Relaxed structures: Fm-3m NaBr(100) on Fd-3m Ge(100)

5 cells of NaBr(100) on 5 of Ge(100), with [03-1] along [01-3]; the film is strained by −3.9% and −3.9% in the plane and +1.6% along its normal. The learned potential PET-MAD placed the film on the substrate, for up to three pairs of terminations. DFT then relaxed up to 6 Å on each side of the interface, with the rest of the substrate held and the rest of the film rigid, and the same atoms of each slab alone.

The interface (35 Br, 80 Ge, 10 H and 35 Na atoms), relaxed in r2SCAN+rVV10:
160
Lattice="4.0008 8.0016 0 -8.0016 4.0008 0 0 0 57.6" pbc="T T F"
H -2.807 2.016 7.216
H -1.188 2.007 7.221
H -6.807 6.016 7.216
H -5.189 6.008 7.221
H -2.807 6.016 7.216
H -1.188 6.008 7.221
H 1.194 6.016 7.216
H 2.812 6.008 7.221
H -2.807 10.017 7.216
H -1.188 10.009 7.221
Ge -3.996 2.009 8.16
Ge 0.005 2.009 8.16
Ge -3.996 6.01 8.16
Ge 0.005 6.01 8.16
Ge -3.996 10.011 8.16
Ge 0.003 0.008 9.538
Ge -3.997 4.009 9.538
Ge 0.003 4.009 9.538
Ge -3.997 8.01 9.538
Ge 0.003 8.01 9.538
Ge -5.998 4.005 10.947
Ge -1.997 4.005 10.947
Ge 2.004 4.005 10.947
Ge -1.997 8.006 10.947
Ge 2.004 8.006 10.947
Ge -1.999 2.005 12.368
Ge -6 6.005 12.368
Ge -1.999 6.005 12.368
Ge 2.001 6.005 12.368
Ge -2 10.006 12.368
Ge -4.001 2 13.784
Ge 0 2 13.784
Ge -4.001 6.001 13.784
Ge 0 6.001 13.784
Ge -4.001 10.002 13.784
Ge 0 0 15.199
Ge -4.001 4.001 15.199
Ge 0 4.001 15.199
Ge -4.001 8.002 15.199
Ge 0 8.002 15.199
Ge -6.001 4.001 16.613
Ge -2 4.001 16.613
Ge 2 4.001 16.613
Ge -2 8.002 16.613
Ge 2 8.002 16.613
Ge -2 2 18.028
Ge -6.001 6.001 18.028
Ge -2 6.001 18.028
Ge 2 6.001 18.028
Ge -2 10.002 18.028
Ge -4.001 2 19.442
Ge 0 2 19.442
Ge -4.001 6.001 19.442
Ge 0 6.001 19.442
Ge -4.001 10.002 19.442
Ge 0 0 20.857
Ge -4.001 4.001 20.857
Ge 0 4.001 20.857
Ge -4.001 8.002 20.857
Ge 0 8.002 20.857
Ge -6.001 4.001 22.271
Ge -2 4.001 22.271
Ge 2 4.001 22.271
Ge -2 8.002 22.271
Ge 2 8.002 22.271
Ge -2 2 23.686
Ge -6.001 6.001 23.686
Ge -2 6.001 23.686
Ge 2 6.001 23.686
Ge -2 10.002 23.686
Ge 0.002 1.955 25.097
Ge -3.997 2.089 25.093
Ge -4.013 5.991 25.144
Ge 0.007 6.059 25.087
Ge -4.002 9.915 25.088
Ge -0.042 4.014 26.432
Ge -0.021 8.106 26.468
Ge -4.034 11.889 26.491
Ge -3.977 4.027 26.619
Ge -3.994 7.973 26.607
Ge 1.977 8.107 27.925
Ge -6.022 3.856 28.013
Ge -1.918 4.037 27.99
Ge 1.936 4.02 28.02
Ge -1.93 7.988 27.982
Ge 0.905 1.93 28.772
Ge 0.946 6.093 28.96
Ge -2.742 9.885 29.339
Ge -1.508 2.027 29.419
Ge -1.54 6.018 29.454
Br -0.821 9.635 31.689
Br 1.602 6.384 31.766
Na -4.32 4.422 32.206
Na -1.962 1.224 32.259
Br -7.127 4.785 32.34
Na -1.249 6.812 32.301
Br -4.056 7.231 32.342
Na -3.612 10.007 32.282
Na 1.167 3.593 32.356
Br -1.58 4.003 32.609
Br -2.009 1.156 35.268
Br -4.393 4.383 35.337
Na -7.184 4.814 35.287
Br -1.156 6.844 35.292
Na -3.98 7.179 35.278
Br -3.588 10 35.272
Br 1.227 3.617 35.364
Na -1.588 3.999 35.413
Na 1.623 6.384 35.38
Na -0.79 9.625 35.362
Na -1.973 1.196 38.325
Na 1.227 3.597 38.325
Br -1.573 3.997 38.325
Na -4.374 4.397 38.325
Br -7.174 4.797 38.325
Br 1.627 6.397 38.325
Na -1.173 6.797 38.325
Br -3.974 7.197 38.325
Br -0.773 9.598 38.325
Na -3.574 9.998 38.325
Br -1.973 1.196 41.317
Br 1.227 3.597 41.317
Na -1.573 3.997 41.317
Br -4.374 4.397 41.317
Na -7.174 4.797 41.317
Na 1.627 6.397 41.317
Br -1.173 6.797 41.317
Na -3.974 7.197 41.317
Na -0.773 9.598 41.317
Br -3.574 9.998 41.317
Na -1.973 1.196 44.309
Na 1.227 3.597 44.309
Br -1.573 3.997 44.309
Na -4.374 4.397 44.309
Br -7.174 4.797 44.309
Br 1.627 6.397 44.309
Na -1.173 6.797 44.309
Br -3.974 7.197 44.309
Br -0.773 9.598 44.309
Na -3.574 9.998 44.309
Br -1.965 1.197 47.28
Br 1.235 3.597 47.28
Na -1.563 4 47.322
Br -4.366 4.397 47.28
Na -7.164 4.8 47.322
Na 1.637 6.4 47.322
Br -1.165 6.798 47.28
Na -3.964 7.2 47.322
Na -0.763 9.601 47.322
Br -3.566 9.998 47.28
Na -1.966 1.197 50.213
Na 1.235 3.597 50.213
Na -4.366 4.397 50.213
Na -1.166 6.798 50.213
Na -3.566 9.998 50.213
Br -1.565 3.996 50.373
Br -7.166 4.796 50.373
Br 1.635 6.396 50.373
Br -3.966 7.196 50.373
Br -0.765 9.597 50.373

The strained slab of Fm-3m NaBr(100) alone (35 Br and 35 Na atoms), relaxed in r2SCAN+rVV10:
70
Lattice="4.0008 8.0016 0 -8.0016 4.0008 0 0 0 32" pbc="T T F"
Br 1.651 6.385 6.946
Br -3.952 7.182 6.946
Br -0.753 9.583 6.947
Br -1.551 3.983 6.957
Br -7.157 4.785 6.95
Na -1.952 1.186 7.115
Na 1.247 3.589 7.111
Na -4.355 4.381 7.113
Na -1.151 6.782 7.113
Na -3.557 9.983 7.114
Br -1.956 1.181 10.039
Br 1.248 3.581 10.032
Na -1.559 3.984 9.989
Br -4.357 4.383 10.034
Na -7.154 4.786 9.985
Na 1.65 6.382 9.979
Br -1.151 6.784 10.037
Na -3.951 7.182 9.975
Na -0.757 9.584 9.976
Br -3.554 9.982 10.033
Na -1.956 1.184 13.007
Na 1.245 3.585 13.007
Br -1.556 3.985 13.007
Na -4.356 4.385 13.007
Br -7.157 4.785 13.007
Br 1.645 6.385 13.007
Na -1.155 6.785 13.007
Br -3.956 7.185 13.007
Br -0.755 9.586 13.007
Na -3.556 9.986 13.007
Br -1.956 1.184 15.998
Br 1.245 3.585 15.998
Na -1.556 3.985 15.998
Br -4.356 4.385 15.998
Na -7.157 4.785 15.998
Na 1.645 6.385 15.998
Br -1.155 6.785 15.998
Na -3.956 7.185 15.998
Na -0.755 9.586 15.998
Br -3.556 9.986 15.998
Na -1.956 1.184 18.99
Na 1.245 3.585 18.99
Br -1.556 3.985 18.99
Na -4.356 4.385 18.99
Br -7.157 4.785 18.99
Br 1.645 6.385 18.99
Na -1.155 6.785 18.99
Br -3.956 7.185 18.99
Br -0.755 9.586 18.99
Na -3.556 9.986 18.99
Br -1.948 1.185 21.961
Br 1.253 3.585 21.961
Na -1.546 3.988 22.003
Br -4.348 4.385 21.961
Na -7.147 4.788 22.003
Na 1.655 6.388 22.003
Br -1.148 6.786 21.961
Na -3.946 7.188 22.003
Na -0.745 9.589 22.003
Br -3.548 9.986 21.961
Na -1.948 1.185 24.895
Na 1.253 3.585 24.895
Na -4.348 4.385 24.895
Na -1.148 6.786 24.895
Na -3.548 9.986 24.895
Br -1.547 3.983 25.054
Br -7.149 4.784 25.054
Br 1.653 6.384 25.054
Br -3.948 7.184 25.054
Br -0.747 9.585 25.054
